Relaxed surfaces of PdTiO4 (Pmn21)

Miller indices refer to the conventional cell with roughly a = 3.0 Å, b = 9.0 Å, c = 4.6 Å. A slab's termination, or an adsorbate's site, needn't be the most stable one. Unless it was free, the lattice is the bulk crystal's, which may come from another functional.

A (010) slab (16 O, 4 Pd and 4 Ti atoms), relaxed in r2SCAN:
24
Lattice="3.0193 0 0 0 4.6004 0 0 0 32.2646" pbc="T T F"
O 0 2.865 7.275
Ti 1.51 2.456 8.266
O 0 1.449 9.167
O 1.51 3.87 9.469
Pd 0 0.042 10.517
O 1.51 0.672 11.613
O 0 2.972 11.64
Pd 1.51 2.313 12.732
O 0 1.505 13.739
O 1.51 3.797 14.052
Ti 0 0.016 15.002
O 1.51 0.856 15.908
O 0 3.156 16.357
Ti 1.51 2.317 17.263
O 0 1.497 18.213
O 1.51 3.805 18.526
Pd 0 0.013 19.532
O 1.51 0.672 20.625
O 0 2.972 20.651
Pd 1.51 2.342 21.748
O 0 1.569 22.795
O 1.51 3.749 23.098
Ti 0 0.156 23.998
O 1.51 0.565 24.989

A (021) slab (32 O, 8 Pd and 8 Ti atoms), relaxed in r2SCAN with the first 20 atoms held:
48
Lattice="3.0193 0 0 0 12.8756 0 0 0 26.876" pbc="T T F"
O 0 2.108 11.483
Pd 1.51 0.875 11.814
Pd 0 4.059 11.85
Ti 1.51 7.293 11.836
O 0 8.534 11.783
Ti 0 10.518 11.83
O 0 6.049 11.947
O 0 12.472 11.976
O 1.51 3.754 13.09
O 1.51 10.492 13.071
O 1.51 1.014 13.802
O 1.51 7.481 13.786
O 0 5.395 14.701
Ti 0 0.93 15.048
Pd 1.51 4.162 15.032
O 0 11.821 15.002
Pd 0 7.346 15.068
Ti 1.51 10.581 15.054
O 0 2.884 15.194
O 0 9.337 15.165
O 1.51 0.956 7.34
O 1.51 7.326 7.453
O 0 11.751 8.236
O 0 5.21 8.384
Ti 0 7.293 8.502
O 0 9.283 8.546
Pd 0 0.825 8.584
O 0 2.819 8.617
Pd 1.51 10.553 8.607
Ti 1.51 4.063 8.744
O 1.51 0.523 9.868
O 1.51 7.206 9.938
O 1.51 4.207 10.557
O 1.51 10.597 10.576
O 1.51 0.886 16.349
O 1.51 6.991 16.305
O 1.51 4.292 16.996
O 1.51 10.826 16.964
O 0 8.687 17.811
Ti 1.51 0.936 18.182
Pd 1.51 7.477 18.213
Pd 0 10.595 18.272
O 0 2.135 18.417
Ti 0 4.246 18.396
O 0 6.267 18.623
O 0 12.61 18.568
O 1.51 4.197 19.437
O 1.51 10.307 19.484

A (001) slab (24 O, 6 Pd and 6 Ti atoms), relaxed in r2SCAN with the first 12 atoms held:
36
Lattice="3.0193 0 0 0 9.007 0 0 0 27.8622" pbc="T T F"
O 1.51 2.111 11.96
O 1.51 6.583 11.95
Pd 0 1.101 12.76
Ti 0 5.633 12.762
O 1.51 0.002 13.41
O 1.51 4.728 13.612
O 0 2.424 14.251
O 0 6.896 14.261
Ti 1.51 3.374 15.062
Pd 1.51 7.906 15.061
O 0 9.005 15.71
O 0 4.279 15.912
O 1.51 6.261 7.231
O 1.51 2.012 7.303
Pd 0 1.159 8.193
Ti 0 5.737 8.161
O 1.51 0.016 8.795
O 1.51 4.598 8.98
O 0 6.916 9.596
O 0 2.384 9.688
Ti 1.51 3.422 10.429
Pd 1.51 7.92 10.436
O 0 8.999 11.101
O 0 4.286 11.297
O 1.51 2.119 16.612
O 1.51 6.575 16.567
Pd 0 1.086 17.387
Ti 0 5.69 17.382
O 1.51 8.971 18.003
O 1.51 4.701 18.242
O 0 2.259 18.936
O 0 6.878 18.863
Ti 1.51 3.451 19.616
Pd 1.51 7.947 19.667
O 0 3.952 20.566
O 0 8.716 20.609

A (031) slab (40 O, 10 Pd and 10 Ti atoms), relaxed in r2SCAN with the first 25 atoms held:
60
Lattice="3.0193 0 0 0 16.4803 0 0 0 28.5521" pbc="T T F"
Ti 1.51 16.4 11.738
O 0 15.202 12.09
O 1.51 3.298 12.325
O 1.51 6.774 12.379
O 0 11.246 12.405
Pd 0 13.231 12.383
Pd 1.51 10.101 12.971
O 0 8.879 13.379
O 1.51 0.485 13.615
Ti 0 6.934 13.617
O 1.51 13.174 13.659
O 0 4.979 13.959
Ti 1.51 3.773 14.253
O 0 2.574 14.604
O 1.51 7.151 14.84
Pd 0 0.603 14.898
O 1.51 10.626 14.893
O 0 15.099 14.919
Pd 1.51 13.954 15.485
O 0 12.732 15.893
O 1.51 4.338 16.129
Ti 0 10.787 16.132
O 1.51 0.546 16.174
O 0 8.832 16.473
Ti 1.51 7.625 16.767
O 1.51 15.561 7.443
O 0 3.668 7.591
Pd 1.51 2.515 7.987
O 0 1.234 8.136
Ti 0 15.794 8.459
O 1.51 9.266 8.574
O 0 13.672 8.787
Ti 1.51 12.62 9.338
O 0 11.356 9.457
O 0 7.39 9.85
Pd 0 9.39 9.817
O 1.51 2.863 9.888
O 1.51 15.988 9.907
Pd 1.51 6.283 10.454
O 0 5.011 10.698
Ti 0 3.053 11.145
O 1.51 9.357 11.136
O 1.51 13.122 11.092
O 0 1.175 11.52
O 0 6.449 17.123
O 0 2.499 17.434
Pd 0 4.465 17.418
O 1.51 11.008 17.423
O 1.51 14.465 17.39
Pd 1.51 1.364 17.994
O 0 0.233 18.605
O 1.51 8.198 18.627
O 1.51 4.557 18.658
Ti 0 14.755 18.759
Ti 1.51 11.444 19.182
O 0 12.599 19.22
O 0 10.294 19.804
O 1.51 14.818 19.802
Pd 0 8.334 19.932
O 1.51 8.228 21.138
